Relaxed structures: AgIn2PSe2

Films of AgIn2PSe2 with (100) faces were cut to different thicknesses. Each has the bulk's composition, and bare surfaces. Indices refer to the conventional cell of the ordered crystal (I-4m2). The in-plane lattice was held at the bulk's, and all atoms relaxed.

The (100) surface of AgIn2PSe2 (I-4m2), 4.2 Å film, relaxed in r2SCAN:
12
Lattice="4.2059 0 0 0 18.5154 0 0 0 15.0929" pbc="T T F"
Se 0 16.787 5.486
Se 0 10.305 6.582
In 2.103 15.733 6.577
P 0 4.619 6.913
Ag 0 0.102 7.34
In 0 12.629 7.462
In 2.103 3.372 7.631
Ag 2.103 9.36 7.753
P 2.103 13.877 8.18
Se 2.103 1.047 8.511
In 0 6.475 8.516
Se 2.103 7.529 9.606

The (100) surface of AgIn2PSe2 (I-4m2), 4.2 Å film, relaxed in PBEsol:
12
Lattice="4.1902 0 0 0 18.2208 0 0 0 15.0929" pbc="T T F"
Se 0 16.523 5.455
Se 0 10.101 6.642
In 2.095 15.519 6.601
P 0 4.573 6.861
Ag 0 0.063 7.317
In 0 12.439 7.501
In 2.095 3.329 7.592
Ag 2.095 9.173 7.776
P 2.095 13.684 8.232
Se 2.095 0.991 8.451
In 0 6.408 8.491
Se 2.095 7.412 9.638

The (100) surface of AgIn2PSe2 (I-4m2), 6.3 Å film, relaxed in r2SCAN:
18
Lattice="4.2059 0 0 0 18.5154 0 0 0 17.1858" pbc="T T F"
Se 0 16.923 6.162
P 0 4.546 6.303
Se 0 10.962 6.364
In 2.103 3.303 6.857
In 2.103 15.586 6.852
Ag 2.103 9.638 7.106
Se 2.103 1.298 8.593
In 0 5.822 8.593
Se 2.103 7.422 8.593
In 0 12.169 8.593
P 2.103 13.789 8.593
Ag 0 18.107 8.593
Ag 2.103 9.638 10.08
In 2.103 3.303 10.329
In 2.103 15.586 10.334
Se 0 10.962 10.822
P 0 4.546 10.883
Se 0 16.923 11.024

The (100) surface of AgIn2PSe2 (I-4m2), 6.3 Å film, relaxed in PBEsol:
18
Lattice="4.1902 0 0 0 18.2208 0 0 0 17.1858" pbc="T T F"
Se 0 16.737 6.175
P 0 4.465 6.3
Se 0 10.732 6.379
In 2.095 3.221 6.876
In 2.095 15.412 6.893
Ag 2.095 9.484 7.127
Se 2.095 1.208 8.593
In 0 5.702 8.593
Se 2.095 7.311 8.593
In 0 11.981 8.593
P 2.095 13.574 8.593
Ag 0 17.777 8.593
Ag 2.095 9.484 10.058
In 2.095 3.221 10.31
In 2.095 15.412 10.293
Se 0 10.732 10.807
P 0 4.465 10.886
Se 0 16.737 11.011

The (100) surface of AgIn2PSe2 (I-4m2), 8.4 Å film, relaxed in r2SCAN:
24
Lattice="4.2059 0 0 0 18.5154 0 0 0 19.2788" pbc="T T F"
P 0 4.279 6.087
Se 0 11.174 6.288
Se 0 16.918 6.442
In 2.103 3.174 6.949
Ag 2.103 9.867 7.01
In 2.103 15.75 7.39
In 0 5.905 8.052
Se 2.103 7.503 8.173
In 0 12.382 8.473
Se 2.103 1.36 8.784
Ag 0 18.19 8.858
P 2.103 13.847 8.966
P 0 4.59 10.313
Ag 2.103 8.932 10.421
Se 0 10.618 10.495
In 2.103 3.124 10.805
Se 0 16.761 11.105
In 2.103 15.163 11.226
In 0 6.493 11.888
Ag 0 0.609 12.268
In 0 12.432 12.329
Se 2.103 7.661 12.837
Se 2.103 1.916 12.99
P 2.103 13.537 13.191

The (100) surface of AgIn2PSe2 (I-4m2), 8.4 Å film, relaxed in PBEsol:
24
Lattice="4.1902 0 0 0 18.2208 0 0 0 19.2788" pbc="T T F"
P 0 4.159 6.123
Se 0 10.916 6.278
Se 0 16.767 6.417
In 2.095 3.069 7.015
Ag 2.095 9.692 7.011
In 2.095 15.659 7.453
In 0 5.781 8.08
Se 2.095 7.395 8.203
In 0 12.205 8.433
Ag 0 17.859 8.831
Se 2.095 1.28 8.872
P 2.095 13.654 8.916
P 0 4.544 10.363
Ag 2.095 8.748 10.448
Se 0 10.39 10.407
In 2.095 3.095 10.846
Se 0 16.505 11.076
In 2.095 14.891 11.199
In 0 6.548 11.826
Ag 0 0.581 12.267
In 0 12.179 12.264
Se 2.095 7.657 12.861
Se 2.095 1.806 13.001
P 2.095 13.269 13.156
